Relaxed structures from a DFT study of Se on Si's site at the triple Shockley stacking fault (5,3) on (0001) in SiC (P63mc); 4H polytype

They can include metastable forms, forms that only their symmetry keeps from distorting, and reference structures, such as a clean host or a free molecule. Many lattices were held, and may come from another functional. Learned potentials proposed many of the starting structures, and made any amorphous part.

A periodic cell with the fault and a point defect at one site (144 C, 1 Se and 143 Si atoms), relaxed in r2SCAN:
288
Lattice="9.2277 -5.3276 0 0 10.6552 0 -1.538 -0.8879 30.1988" pbc="T T T"
Si 4.614 -2.664 0.008
Si 7.69 -2.664 0.008
Si 0 0 0.009
Si 3.076 0 0.009
Si 6.152 0 0.008
Si 1.538 2.664 0.009
Si 4.614 2.664 0.009
Si 7.69 2.664 0.008
Si 0.001 5.328 0.009
Si 3.076 5.328 0.008
Si 6.152 5.328 0.008
Si 1.538 7.991 0.008
C 4.614 -2.664 1.9
C 7.69 -2.664 1.9
C 0 0 1.9
C 3.076 0 1.9
C 6.152 0 1.9
C 1.538 2.664 1.9
C 4.614 2.664 1.9
C 7.69 2.664 1.9
C 0 5.327 1.9
C 3.076 5.328 1.9
C 6.152 5.327 1.9
C 1.538 7.991 1.9
Si 6.152 -3.552 2.523
Si 1.538 -0.888 2.523
Si 4.614 -0.888 2.523
Si 7.69 -0.888 2.523
Si 0 1.776 2.523
Si 3.076 1.776 2.523
Si 6.152 1.776 2.523
Si 1.538 4.44 2.523
Si 4.614 4.44 2.523
Si 7.69 4.439 2.523
Si 0 7.103 2.523
Si 3.076 7.103 2.523
C 6.151 -3.552 4.408
C 1.537 -0.888 4.409
C 4.614 -0.888 4.409
C 7.69 -0.889 4.409
C -0.001 1.775 4.409
C 3.075 1.775 4.409
C 6.151 1.775 4.409
C 1.538 4.439 4.409
C 4.613 4.439 4.409
C 7.689 4.439 4.409
C 0 7.103 4.408
C 3.076 7.103 4.409
Si 7.689 -4.44 5.039
Si 3.075 -1.776 5.038
Si 6.152 -1.777 5.039
Si 1.537 0.887 5.039
Si 4.613 0.887 5.039
Si 7.69 0.887 5.039
Si 0 3.551 5.038
Si 3.075 3.551 5.039
Si 6.151 3.551 5.038
Si 1.537 6.215 5.039
Si 4.613 6.215 5.039
Si -0.001 8.878 5.039
C 7.688 -4.441 6.931
C 3.075 -1.775 6.929
C 6.152 -1.778 6.931
C 1.537 0.887 6.931
C 4.613 0.887 6.931
C 7.69 0.886 6.931
C 0 3.55 6.929
C 6.149 3.55 6.929
C 3.075 3.551 6.931
C 1.537 6.216 6.931
C 4.613 6.216 6.931
C -0.002 8.878 6.931
Si 6.151 -3.553 7.556
Si 1.536 -0.889 7.553
Si 4.614 -0.889 7.553
Si 7.691 -0.89 7.553
Si -0.002 1.774 7.553
Si 3.075 1.775 7.555
Si 6.152 1.774 7.553
Si 1.537 4.44 7.553
Si 4.613 4.44 7.553
Si 7.686 4.437 7.553
Si -0.001 7.102 7.556
Si 3.075 7.105 7.553
C 6.151 -3.553 9.445
C 1.534 -0.889 9.439
C 4.616 -0.889 9.438
C 7.694 -0.892 9.438
C -0.003 1.773 9.439
C 3.075 1.775 9.445
C 6.153 1.773 9.438
C 1.538 4.441 9.439
C 4.612 4.441 9.438
C 7.684 4.436 9.438
C -0.001 7.103 9.445
C 3.075 7.109 9.438
Si 4.613 -2.663 10.069
Si 7.691 -2.665 10.069
Si -0.008 -0.005 10.059
Si 3.075 -0.007 10.062
Si 6.158 -0.005 10.059
Si 1.532 2.666 10.061
Si 4.619 2.666 10.061
Si 7.688 2.662 10.069
Si 0.001 5.326 10.069
Si 3.075 5.335 10.059
Si 6.15 5.326 10.069
Si 1.537 7.992 10.069
C -0.011 -0.007 11.941
C 3.076 -0.015 11.949
C 6.163 -0.007 11.94
C 1.525 2.671 11.949
C 4.627 2.671 11.949
C 3.076 5.34 11.94
C 4.615 -2.664 11.96
C 7.69 -2.666 11.96
C 7.689 2.662 11.96
C 0.001 5.328 11.96
C 6.15 5.328 11.96
C 1.536 7.992 11.96
Si 1.533 0.884 12.543
Si 4.619 0.884 12.543
Si 3.076 3.557 12.543
Si 7.688 -4.441 12.582
Si 3.076 -1.781 12.583
Si 6.153 -1.778 12.582
Si 7.691 0.887 12.582
Si -0.004 3.554 12.583
Si 6.156 3.554 12.583
Si 1.537 6.217 12.582
Si 4.614 6.217 12.582
Si -0.002 8.878 12.582
C 1.401 0.808 14.445
C 4.753 0.808 14.445
C 3.077 3.711 14.444
C 7.681 -4.444 14.474
C 3.076 -1.772 14.481
C 6.161 -1.783 14.474
C 7.7 0.884 14.474
C 0.004 3.55 14.481
C 6.149 3.55 14.481
C 1.537 6.226 14.474
C 4.616 6.226 14.474
C -0.008 8.873 14.474
Se 3.077 1.776 14.597
Si 6.153 -3.552 15.106
Si 1.525 -0.93 15.135
Si 4.628 -0.93 15.135
Si 7.688 -0.887 15.112
Si -0.043 1.785 15.135
Si 6.195 1.785 15.135
Si 7.692 4.441 15.112
Si 1.509 4.472 15.135
Si 4.644 4.472 15.135
Si 0.001 7.104 15.106
Si 3.076 7.101 15.112
C 6.153 -3.551 16.995
C 1.541 -0.89 17.005
C 4.613 -0.89 17.004
C 7.689 -0.886 16.997
C 0 1.779 17.004
C 6.155 1.779 17.005
C 1.536 4.44 17.004
C 4.618 4.44 17.005
C 7.693 4.441 16.997
C 0.001 7.104 16.995
C 3.077 7.102 16.997
C 3.077 1.776 17.085
Si 4.614 -2.666 17.636
Si 7.69 -2.661 17.636
Si 0.004 0.002 17.633
Si 3.077 0.019 17.633
Si 6.15 0.002 17.632
Si 1.556 2.655 17.633
Si 4.599 2.655 17.633
Si 7.692 2.667 17.636
Si -0.001 5.328 17.636
Si 3.077 5.325 17.633
Si 6.156 5.328 17.636
Si 1.541 7.989 17.636
C 4.615 -2.667 19.525
C 7.688 -2.662 19.525
C 0.003 0.001 19.524
C 3.077 -0.011 19.533
C 6.151 0.001 19.523
C 1.529 2.67 19.533
C 4.625 2.67 19.533
C 7.694 2.666 19.525
C -0.002 5.33 19.525
C 3.077 5.326 19.524
C 6.156 5.33 19.525
C 1.539 7.989 19.525
Si 7.689 -0.886 20.149
Si 3.077 1.776 20.138
Si 7.693 4.441 20.15
Si 3.077 7.101 20.149
Si 6.153 -3.551 20.151
Si 1.542 -0.889 20.151
Si 4.613 -0.89 20.151
Si 0.001 1.779 20.151
Si 6.153 1.779 20.151
Si 1.536 4.439 20.151
Si 4.618 4.439 20.151
Si 0.001 7.104 20.151
C 6.152 -3.552 22.036
C 1.537 -0.889 22.037
C 4.616 -0.889 22.037
C 7.691 -0.888 22.035
C -0.001 1.775 22.037
C 3.076 1.776 22.032
C 6.154 1.775 22.037
C 1.539 4.442 22.037
C 4.614 4.442 22.037
C 7.69 4.44 22.035
C 0.001 7.104 22.036
C 3.077 7.104 22.035
Si 7.69 -4.44 22.662
Si 3.077 -1.775 22.66
Si 6.153 -1.776 22.662
Si 1.539 0.889 22.659
Si 4.613 0.889 22.659
Si 7.691 0.888 22.662
Si 0.001 3.552 22.66
Si 3.076 3.551 22.659
Si 6.152 3.551 22.66
Si 1.539 6.216 22.662
Si 4.614 6.216 22.662
Si 0 8.88 22.662
C 7.69 -4.44 24.547
C 3.076 -1.776 24.547
C 6.153 -1.776 24.547
C 1.538 0.888 24.546
C 4.614 0.888 24.546
C 7.691 0.888 24.547
C 0.001 3.552 24.547
C 3.077 3.552 24.546
C 6.152 3.552 24.547
C 1.539 6.216 24.547
C 4.614 6.216 24.547
C 0 8.879 24.547
Si 4.615 -2.663 25.177
Si 7.691 -2.664 25.177
Si 0.001 0 25.176
Si 3.077 0.001 25.176
Si 6.152 0 25.176
Si 1.539 2.664 25.176
Si 4.614 2.664 25.176
Si 7.69 2.664 25.177
Si 0.001 5.328 25.177
Si 3.077 5.328 25.176
Si 6.152 5.328 25.177
Si 1.539 7.992 25.177
C 4.615 -2.663 27.069
C 7.691 -2.664 27.069
C 0.001 0 27.068
C 3.077 0 27.068
C 6.152 0 27.068
C 1.539 2.664 27.068
C 4.615 2.664 27.068
C 7.69 2.664 27.069
C 0.001 5.328 27.069
C 3.077 5.328 27.068
C 6.152 5.328 27.069
C 1.539 7.992 27.069
Si 7.69 -4.44 27.692
Si 3.077 -1.775 27.691
Si 6.152 -1.776 27.691
Si 1.539 0.888 27.691
Si 4.614 0.888 27.691
Si 7.69 0.888 27.691
Si 0.001 3.552 27.691
Si 3.076 3.552 27.691
Si 6.152 3.552 27.691
Si 1.539 6.216 27.691
Si 4.614 6.216 27.691
Si 0.001 8.88 27.691
C 7.69 -4.44 29.577
C 3.076 -1.776 29.577
C 6.152 -1.776 29.577
C 1.539 0.888 29.577
C 4.614 0.888 29.577
C 7.69 0.888 29.577
C 0.001 3.552 29.577
C 3.076 3.552 29.577
C 6.152 3.552 29.577
C 1.538 6.216 29.577
C 4.614 6.216 29.577
C 0 8.879 29.577

A periodic cell with the fault and a point defect at one site (144 C, 1 Se and 143 Si atoms), relaxed in r2SCAN:
288
Lattice="9.2277 -5.3276 0 0 10.6552 0 -1.538 -0.8879 30.1988" pbc="T T T"
Si 4.614 -2.664 0.009
Si 7.69 -2.664 0.009
Si 0 0 0.009
Si 3.076 -0.001 0.009
Si 6.152 -0.001 0.009
Si 1.538 2.663 0.009
Si 4.614 2.663 0.009
Si 7.689 2.663 0.009
Si 0 5.327 0.009
Si 3.076 5.327 0.009
Si 6.151 5.327 0.009
Si 1.538 7.991 0.008
C 4.614 -2.664 1.9
C 7.69 -2.664 1.9
C 0 -0.001 1.9
C 3.076 -0.001 1.9
C 6.152 0 1.9
C 1.538 2.663 1.9
C 4.614 2.663 1.9
C 7.69 2.663 1.9
C 0 5.327 1.9
C 3.076 5.327 1.9
C 6.151 5.327 1.9
C 1.538 7.991 1.899
Si 6.152 -3.552 2.524
Si 1.537 -0.889 2.524
Si 4.614 -0.888 2.524
Si 7.689 -0.889 2.524
Si 0 1.775 2.524
Si 3.076 1.775 2.524
Si 6.151 1.775 2.524
Si 1.538 4.439 2.524
Si 4.613 4.439 2.524
Si 7.69 4.439 2.524
Si 0 7.103 2.524
Si 3.076 7.103 2.524
C 6.151 -3.552 4.409
C 1.537 -0.889 4.408
C 4.613 -0.889 4.409
C 7.689 -0.889 4.409
C -0.001 1.775 4.409
C 3.075 1.775 4.409
C 6.151 1.775 4.409
C 1.537 4.439 4.409
C 4.613 4.439 4.409
C 7.689 4.439 4.408
C -0.001 7.102 4.409
C 3.075 7.103 4.409
Si 7.688 -4.441 5.04
Si 3.075 -1.777 5.039
Si 6.151 -1.777 5.04
Si 1.537 0.887 5.04
Si 4.613 0.887 5.04
Si 7.689 0.887 5.04
Si -0.001 3.551 5.039
Si 3.075 3.551 5.04
Si 6.151 3.551 5.039
Si 1.537 6.215 5.04
Si 4.613 6.215 5.04
Si -0.001 8.878 5.04
C 7.687 -4.441 6.931
C 3.074 -1.776 6.93
C 6.151 -1.777 6.931
C 1.536 0.887 6.931
C 4.613 0.887 6.931
C 7.689 0.886 6.931
C 0 3.55 6.93
C 3.075 3.551 6.931
C 6.15 3.55 6.93
C 1.536 6.215 6.931
C 4.612 6.215 6.931
C -0.003 8.878 6.931
Si 6.15 -3.553 7.557
Si 1.535 -0.89 7.555
Si 4.613 -0.889 7.556
Si 7.69 -0.89 7.554
Si -0.002 1.774 7.555
Si 3.074 1.774 7.555
Si 6.151 1.775 7.555
Si 1.537 4.439 7.556
Si 4.613 4.439 7.555
Si 7.687 4.438 7.556
Si -0.001 7.102 7.557
Si 3.074 7.105 7.554
C 6.15 -3.552 9.443
C 1.534 -0.889 9.439
C 4.613 -0.888 9.442
C 7.693 -0.892 9.439
C -0.003 1.773 9.439
C 3.074 1.774 9.44
C 6.151 1.775 9.441
C 1.538 4.438 9.442
C 4.613 4.439 9.441
C 7.686 4.437 9.44
C -0.001 7.102 9.443
C 3.074 7.107 9.439
Si 4.613 -2.663 10.07
Si 7.689 -2.667 10.07
Si -0.004 -0.002 10.069
Si 3.07 -0.002 10.065
Si 6.158 -0.003 10.061
Si 1.533 2.659 10.065
Si 4.612 2.663 10.063
Si 7.689 2.663 10.07
Si 0.001 5.326 10.07
Si 3.077 5.334 10.061
Si 6.15 5.327 10.07
Si 1.536 7.992 10.07
C -0.003 -0.002 11.949
C 6.165 -0.004 11.947
C 3.079 5.34 11.947
C 4.614 -2.661 11.959
C 7.691 -2.666 11.959
C 3.069 -0.003 11.951
C 1.532 2.659 11.951
C 4.61 2.661 11.959
C 7.69 2.662 11.957
C 0.003 5.326 11.959
C 6.15 5.328 11.957
C 1.537 7.993 11.959
Si 4.614 0.867 12.533
Si 3.058 3.562 12.533
Si 7.692 -4.443 12.588
Si 3.075 -1.775 12.587
Si 6.154 -1.778 12.584
Si 1.535 0.886 12.601
Si 7.696 0.889 12.587
Si 0.001 3.55 12.587
Si 6.157 3.554 12.582
Si 1.538 6.219 12.584
Si 4.618 6.22 12.586
Si -0.002 8.883 12.588
C 4.729 0.788 14.402
C 3.047 3.702 14.403
C 7.685 -4.438 14.477
C 3.069 -1.781 14.476
C 6.163 -1.782 14.475
C 1.487 0.858 14.454
C 7.708 0.886 14.477
C -0.008 3.548 14.476
C 6.161 3.557 14.464
C 1.538 6.228 14.475
C 4.621 6.232 14.477
C -0.001 8.874 14.477
Si 6.16 -3.552 15.102
Si 1.536 -0.873 15.096
Si 4.613 -0.942 15.101
Si 7.69 -0.888 15.105
Si 0.012 1.766 15.097
Si 6.184 1.791 15.112
Si 7.697 4.444 15.096
Si 1.491 4.466 15.101
Si 4.643 4.459 15.112
Si 0.004 7.111 15.103
Si 3.076 7.103 15.105
Se 3.48 2.009 15.263
C 6.149 -3.551 16.992
C 1.531 -0.895 16.991
C 4.608 -0.888 16.99
C 7.687 -0.89 16.993
C -0.01 1.773 16.991
C 6.16 1.766 17.001
C 1.535 4.435 16.99
C 7.687 4.438 16.991
C 4.61 4.451 17.001
C 0 7.101 16.992
C 3.073 7.102 16.993
C 3.048 1.759 17.153
Si 4.612 -2.671 17.625
Si 7.684 -2.665 17.621
Si -0.002 -0.001 17.623
Si 3.058 -0.044 17.649
Si 6.154 -0.003 17.629
Si 1.491 2.67 17.65
Si 4.642 2.68 17.641
Si 7.694 2.661 17.628
Si -0.007 5.329 17.626
Si 3.074 5.33 17.629
Si 6.152 5.332 17.628
Si 1.534 7.987 17.621
C 4.614 -2.666 19.519
C 7.689 -2.664 19.517
C 0 0 19.519
C 3.077 -0.008 19.533
C 6.149 -0.001 19.522
C 1.532 2.668 19.533
C 4.624 2.669 19.534
C 7.691 2.664 19.521
C -0.002 5.328 19.519
C 3.074 5.326 19.522
C 6.153 5.328 19.521
C 1.538 7.99 19.517
Si 6.152 -3.553 20.144
Si 1.534 -0.892 20.149
Si 7.689 -0.889 20.145
Si -0.005 1.774 20.149
Si 3.08 1.778 20.147
Si 7.69 4.439 20.145
Si 0 7.104 20.145
Si 3.074 7.103 20.144
Si 4.617 -0.893 20.151
Si 6.155 1.776 20.151
Si 1.535 4.444 20.151
Si 4.616 4.442 20.151
C 6.151 -3.552 22.031
C 1.536 -0.889 22.034
C 4.615 -0.89 22.035
C 7.689 -0.889 22.032
C -0.002 1.775 22.034
C 3.076 1.775 22.033
C 6.153 1.774 22.036
C 1.537 4.441 22.035
C 4.613 4.441 22.035
C 7.689 4.439 22.032
C 0 7.103 22.032
C 3.075 7.103 22.031
Si 7.688 -4.441 22.659
Si 3.075 -1.777 22.659
Si 6.152 -1.777 22.66
Si 1.537 0.887 22.659
Si 4.614 0.887 22.66
Si 7.69 0.887 22.66
Si -0.001 3.551 22.659
Si 3.075 3.552 22.66
Si 6.151 3.551 22.659
Si 1.537 6.216 22.66
Si 4.613 6.216 22.66
Si -0.002 8.878 22.659
C 7.689 -4.44 24.545
C 3.075 -1.776 24.545
C 6.152 -1.777 24.545
C 1.538 0.887 24.544
C 4.614 0.887 24.545
C 7.69 0.887 24.545
C -0.001 3.551 24.545
C 3.075 3.551 24.545
C 6.152 3.551 24.545
C 1.537 6.216 24.545
C 4.613 6.216 24.545
C -0.001 8.879 24.545
Si 4.614 -2.664 25.176
Si 7.69 -2.665 25.176
Si 0 0 25.175
Si 3.076 -0.001 25.176
Si 6.152 -0.001 25.176
Si 1.538 2.663 25.176
Si 4.614 2.663 25.175
Si 7.689 2.663 25.176
Si 0 5.327 25.176
Si 3.076 5.327 25.175
Si 6.151 5.327 25.176
Si 1.538 7.991 25.176
C 4.614 -2.664 27.067
C 7.69 -2.664 27.067
C 0 0 27.067
C 3.076 -0.001 27.067
C 6.151 0 27.067
C 1.538 2.663 27.067
C 4.614 2.663 27.067
C 7.69 2.663 27.067
C 0 5.327 27.067
C 3.076 5.327 27.067
C 6.152 5.327 27.067
C 1.538 7.991 27.067
Si 7.69 -4.44 27.691
Si 3.076 -1.776 27.691
Si 6.152 -1.776 27.691
Si 1.538 0.887 27.691
Si 4.614 0.887 27.691
Si 7.689 0.887 27.691
Si 0 3.551 27.691
Si 3.076 3.551 27.691
Si 6.151 3.551 27.691
Si 1.538 6.215 27.691
Si 4.614 6.215 27.691
Si 0 8.879 27.691
C 7.69 -4.44 29.576
C 3.076 -1.777 29.576
C 6.152 -1.776 29.576
C 1.538 0.887 29.576
C 4.614 0.887 29.576
C 7.689 0.887 29.576
C 0 3.551 29.576
C 3.076 3.551 29.576
C 6.152 3.551 29.576
C 1.538 6.215 29.576
C 4.614 6.215 29.576
C 0 8.879 29.576

A periodic cell with the fault and a point defect at one site (144 C, 1 Se and 143 Si atoms), relaxed in r2SCAN:
288
Lattice="9.2277 -5.3276 0 0 10.6552 0 -1.538 -0.8879 30.1988" pbc="T T T"
Si 9.226 -5.327 0.006
Si 4.613 -2.663 0.006
Si 7.689 -2.663 0.006
Si 3.075 0 0.006
Si 6.151 0.001 0.006
Si 1.537 2.664 0.006
Si 4.613 2.664 0.005
Si 7.689 2.664 0.006
Si -0.001 5.328 0.006
Si 3.075 5.328 0.006
Si 6.151 5.328 0.006
Si 1.537 7.992 0.006
C 4.613 -2.663 1.898
C 7.689 -2.663 1.897
C -0.001 0 1.898
C 3.075 0 1.898
C 6.151 0 1.897
C 1.537 2.664 1.898
C 4.613 2.664 1.898
C 7.689 2.664 1.897
C -0.001 5.328 1.897
C 3.075 5.328 1.897
C 6.151 5.328 1.897
C 1.537 7.992 1.897
Si 6.151 -3.551 2.517
Si 1.537 -0.888 2.517
Si 4.613 -0.887 2.517
Si 7.689 -0.887 2.517
Si -0.001 1.776 2.517
Si 3.075 1.776 2.517
Si 6.151 1.776 2.517
Si 1.537 4.44 2.517
Si 4.613 4.441 2.517
Si 7.689 4.44 2.517
Si -0.001 7.104 2.517
Si 3.075 7.104 2.517
C 6.151 -3.552 4.402
C 1.536 -0.888 4.403
C 4.613 -0.888 4.403
C 7.689 -0.888 4.402
C -0.002 1.776 4.403
C 3.075 1.776 4.403
C 6.151 1.775 4.402
C 1.537 4.44 4.403
C 4.612 4.44 4.402
C 7.688 4.439 4.403
C -0.002 7.103 4.402
C 3.075 7.104 4.403
Si 7.688 -4.44 5.03
Si 3.075 -1.775 5.029
Si 6.151 -1.776 5.03
Si 1.536 0.888 5.029
Si 4.613 0.888 5.029
Si 7.689 0.888 5.03
Si -0.001 3.551 5.029
Si 3.075 3.552 5.029
Si 6.15 3.551 5.029
Si 1.536 6.217 5.03
Si 4.613 6.216 5.03
Si -0.002 8.879 5.03
C 7.687 -4.441 6.922
C 3.075 -1.774 6.919
C 6.152 -1.777 6.922
C 1.536 0.887 6.921
C 4.613 0.887 6.921
C 7.69 0.886 6.922
C 0 3.55 6.919
C 3.075 3.552 6.921
C 6.149 3.551 6.919
C 1.537 6.217 6.922
C 4.612 6.217 6.922
C -0.003 8.878 6.922
Si 6.151 -3.552 7.546
Si 1.535 -0.889 7.54
Si 4.614 -0.889 7.54
Si 7.692 -0.89 7.541
Si -0.003 1.775 7.54
Si 3.075 1.776 7.539
Si 6.152 1.775 7.54
Si 1.537 4.441 7.54
Si 4.613 4.441 7.54
Si 7.685 4.437 7.541
Si -0.001 7.103 7.546
Si 3.075 7.107 7.541
C 6.151 -3.552 9.436
C 1.534 -0.889 9.426
C 4.616 -0.889 9.426
C 7.696 -0.892 9.426
C -0.004 1.774 9.426
C 3.075 1.776 9.426
C 6.154 1.774 9.426
C 1.538 4.443 9.426
C 4.612 4.443 9.426
C 7.682 4.436 9.427
C -0.001 7.104 9.436
C 3.075 7.112 9.426
Si -0.01 -0.005 10.042
Si 3.075 -0.005 10.04
Si 6.161 -0.005 10.041
Si 1.533 2.666 10.04
Si 4.618 2.667 10.04
Si 3.075 5.339 10.041
Si 4.613 -2.662 10.059
Si 7.69 -2.665 10.058
Si 7.688 2.663 10.059
Si 0.001 5.327 10.058
Si 6.149 5.327 10.059
Si 1.537 7.994 10.058
C -0.014 -0.008 11.924
C 3.076 -0.005 11.927
C 6.167 -0.008 11.923
C 1.533 2.667 11.926
C 4.619 2.667 11.926
C 3.076 5.346 11.923
C 4.615 -2.661 11.951
C 7.691 -2.665 11.951
C 7.689 2.663 11.951
C 0.003 5.328 11.951
C 6.15 5.328 11.951
C 1.538 7.994 11.951
Si 1.525 0.881 12.505
Si 4.628 0.881 12.504
Si 3.076 3.568 12.504
Si 7.689 -4.44 12.575
Si 3.076 -1.776 12.574
Si 6.154 -1.775 12.575
Si 7.691 0.888 12.574
Si 0 3.553 12.573
Si 6.152 3.553 12.573
Si 1.539 6.218 12.575
Si 4.614 6.218 12.574
Si -0.001 8.88 12.575
C 1.463 0.845 14.368
C 4.691 0.843 14.365
C 3.075 3.643 14.365
C 7.69 -4.442 14.469
C 3.077 -1.773 14.47
C 6.155 -1.773 14.469
C 7.691 0.885 14.469
C 0.002 3.552 14.469
C 6.15 3.552 14.47
C 1.541 6.219 14.469
C 4.611 6.219 14.469
C -0.003 8.882 14.469
Se 3.079 1.779 15.002
Si 6.152 -3.551 15.108
Si 1.538 -0.912 15.116
Si 4.615 -0.912 15.115
Si 7.689 -0.887 15.113
Si -0.022 1.788 15.116
Si 6.174 1.788 15.115
Si 7.691 4.441 15.113
Si 1.517 4.455 15.115
Si 4.635 4.454 15.115
Si 0 7.105 15.107
Si 3.076 7.103 15.113
C 6.152 -3.551 16.99
C 1.545 -0.878 16.996
C 4.607 -0.878 16.996
C 7.689 -0.887 16.995
C 0.011 1.778 16.996
C 6.139 1.778 16.995
C 1.542 4.43 16.995
C 4.608 4.43 16.995
C 7.691 4.441 16.995
C 0 7.104 16.99
C 3.076 7.103 16.996
C 3.074 1.776 17.483
Si 4.614 -2.661 17.634
Si 7.691 -2.665 17.634
Si 0.004 0.003 17.64
Si 6.147 0.003 17.639
Si 7.687 2.663 17.633
Si 0.002 5.328 17.633
Si 3.075 5.323 17.64
Si 6.149 5.327 17.633
Si 1.537 7.994 17.634
Si 3.075 -0.002 17.715
Si 1.536 2.666 17.715
Si 4.615 2.666 17.715
C 4.616 -2.671 19.523
C 7.681 -2.662 19.523
C 0.005 0.004 19.532
C 6.145 0.004 19.532
C 7.697 2.666 19.523
C -0.006 5.335 19.523
C 3.075 5.321 19.532
C 6.156 5.334 19.522
C 1.534 7.985 19.523
C 3.075 -0.061 19.593
C 1.483 2.696 19.592
C 4.666 2.695 19.593
Si 3.074 1.776 20.082
Si 6.151 -3.551 20.151
Si 1.536 -0.903 20.179
Si 4.615 -0.903 20.179
Si 7.686 -0.886 20.151
Si -0.015 1.783 20.179
Si 6.166 1.783 20.178
Si 1.524 4.449 20.179
Si 4.626 4.45 20.179
Si 7.692 4.442 20.151
Si -0.001 7.104 20.151
Si 3.075 7.101 20.152
C 6.151 -3.551 22.039
C 7.692 -0.889 22.038
C 3.074 1.776 22.019
C 7.685 4.439 22.039
C -0.001 7.104 22.039
C 3.074 7.107 22.039
C 1.527 -0.893 22.056
C 4.622 -0.893 22.056
C -0.01 1.771 22.056
C 6.16 1.771 22.056
C 1.537 4.451 22.056
C 4.612 4.451 22.056
Si 7.685 -4.443 22.671
Si 3.075 -1.774 22.668
Si 6.156 -1.777 22.671
Si 1.542 0.891 22.66
Si 4.607 0.892 22.66
Si 7.692 0.885 22.671
Si 3.075 3.546 22.66
Si 0 3.551 22.668
Si 6.149 3.551 22.667
Si 1.538 6.221 22.671
Si 4.611 6.221 22.671
Si -0.006 8.878 22.671
C 7.685 -4.441 24.555
C 3.075 -1.775 24.554
C 6.154 -1.777 24.555
C 1.537 0.888 24.551
C 4.612 0.889 24.55
C 7.692 0.886 24.555
C -0.001 3.552 24.554
C 3.075 3.552 24.55
C 6.15 3.552 24.553
C 1.537 6.22 24.555
C 4.613 6.219 24.555
C -0.004 8.878 24.555
Si 4.613 -2.662 25.182
Si 7.69 -2.665 25.182
Si -0.001 0 25.178
Si 3.075 0.002 25.178
Si 6.15 0.001 25.178
Si 1.538 2.663 25.179
Si 4.611 2.663 25.178
Si 7.687 2.663 25.182
Si 0.001 5.328 25.182
Si 3.075 5.328 25.178
Si 6.149 5.327 25.182
Si 1.536 7.993 25.182
C 4.613 -2.663 27.073
C 7.689 -2.664 27.073
C -0.001 0 27.071
C 3.075 0 27.071
C 6.151 0 27.071
C 1.537 2.664 27.071
C 4.613 2.664 27.071
C 7.688 2.664 27.073
C 0 5.328 27.073
C 3.075 5.328 27.071
C 6.15 5.328 27.073
C 1.537 7.993 27.073
Si 7.689 -4.44 27.692
Si 3.075 -1.775 27.692
Si 6.151 -1.775 27.692
Si 1.537 0.888 27.691
Si 4.613 0.888 27.691
Si 7.689 0.888 27.692
Si 0 3.552 27.692
Si 3.075 3.552 27.691
Si 6.15 3.552 27.692
Si 1.537 6.216 27.692
Si 4.612 6.216 27.692
Si -0.001 8.88 27.692
C 7.689 -4.44 29.578
C 3.075 -1.775 29.578
C 6.151 -1.775 29.578
C 1.537 0.888 29.577
C 4.613 0.888 29.577
C 7.689 0.888 29.577
C -0.001 3.552 29.578
C 3.075 3.552 29.577
C 6.151 3.552 29.578
C 1.537 6.216 29.578
C 4.613 6.216 29.577
C -0.001 8.88 29.578
